Relaxed structures: In0.875Al0.125P/InAs0.8125P0.1875 on InP(110)

Each layer is strained to the substrate's lattice, and an alloy is one quasirandom cell.

A superlattice of the two layers (Al4As26In60P38), relaxed in r2SCAN:
128
Lattice="8.3226 0 0 0 11.77 0 0 0 33.8563" pbc="T T T"
P 2.086 4.378 1.041
P 6.239 4.381 1.003
In 4.164 5.851 1.019
P 2.082 10.293 0.969
P 6.242 10.289 1.027
In 8.32 11.744 1.027
In 0 5.857 1.053
In 4.165 11.746 1.078
P -0.001 1.446 3.092
In 2.104 2.891 3.12
In 6.223 2.884 3.075
P 0.003 7.392 3.089
P 4.161 7.355 3.063
In 2.101 8.843 3.061
In 6.224 8.838 3.123
P 4.169 1.359 3.23
P 2.081 4.449 5.146
P 6.242 4.413 5.11
In 4.179 5.903 5.144
In 8.305 5.908 5.149
P 2.185 10.379 5.11
In 8.304 11.715 5.148
P 6.136 10.295 5.248
Al 4.176 11.724 5.169
P 4.16 1.378 7.087
In 2.096 8.836 7.147
P 0.001 1.466 7.178
In 2.101 2.904 7.162
In 6.222 2.898 7.15
P 4.267 7.448 7.177
P 8.216 7.477 7.167
Al 6.223 8.844 7.17
P 6.24 10.207 9.13
P 2.089 4.414 9.215
P 6.232 4.384 9.221
In 4.178 5.892 9.205
In 8.304 5.9 9.205
P 2.079 10.293 9.223
In 4.18 11.723 9.214
In 8.301 11.723 9.213
P 8.314 1.436 11.283
In 2.1 2.896 11.288
In 6.224 2.892 11.291
P 0 7.381 11.288
P 4.161 7.352 11.282
In 2.097 8.837 11.299
In 6.225 8.836 11.292
P 4.173 1.351 11.373
P 2.08 4.44 13.326
P 6.242 4.41 13.329
P 2.184 10.387 13.329
Al 4.176 11.725 13.329
In 4.178 5.892 13.356
In 8.306 5.898 13.35
P 6.136 10.302 13.413
In 8.305 11.717 13.351
P 4.16 1.377 15.242
In 2.104 2.891 15.331
P 8.218 7.495 15.345
Al 6.221 8.83 15.314
P 0.002 1.468 15.382
In 6.219 2.88 15.35
P 4.265 7.457 15.373
In 2.098 8.837 15.356
In 4.188 0.022 17.406
As 2.084 4.441 17.447
In 8.298 5.988 17.42
As 6.241 10.191 17.37
In 8.293 0.022 17.457
As 6.236 4.394 17.496
In 4.183 5.985 17.455
As 2.08 10.284 17.535
As 4.176 1.435 19.621
In 2.08 2.974 19.631
As 8.306 1.437 19.659
In 6.241 3.009 19.72
As 8.313 7.345 19.665
As 4.17 7.355 19.683
In 2.078 8.885 19.744
In 6.244 8.908 19.67
As 2.081 4.388 21.826
In 4.201 5.883 21.837
In 8.282 5.882 21.829
P 6.242 10.296 21.812
In 0 11.743 21.829
In 4.161 11.744 21.808
P 6.241 4.398 21.851
P 2.08 10.297 21.855
As 4.173 1.436 23.984
As 8.312 1.441 23.995
In 2.082 2.962 24.011
In 6.241 3 23.976
As 4.168 7.352 23.995
As 8.317 7.351 23.991
In 2.081 8.889 23.975
In 6.242 8.903 23.954
In 4.17 0.044 26.198
In 8.315 0.042 26.198
As 2.082 4.398 26.202
As 6.242 4.388 26.207
In 4.167 5.944 26.199
In 8.317 5.944 26.198
As 2.081 10.276 26.207
As 6.242 10.267 26.197
As 4.173 1.436 28.411
As 8.312 1.44 28.401
In 2.082 2.963 28.395
In 6.242 3.001 28.439
As 4.167 7.354 28.399
As 8.317 7.353 28.403
In 2.082 8.891 28.44
In 6.242 8.902 28.439
As 2.082 4.392 30.58
P 6.241 4.399 30.568
In 4.202 5.89 30.558
In 8.283 5.888 30.564
P 2.081 10.288 30.57
P 6.243 10.286 30.584
In 0.001 11.738 30.562
In 4.162 11.74 30.584
As 8.311 1.441 32.72
In 6.243 3.014 32.709
As 4.169 7.345 32.724
As 8.316 7.336 32.739
In 2.08 8.89 32.702
In 6.244 8.908 32.737
As 4.174 1.439 32.759
In 2.081 2.973 32.776
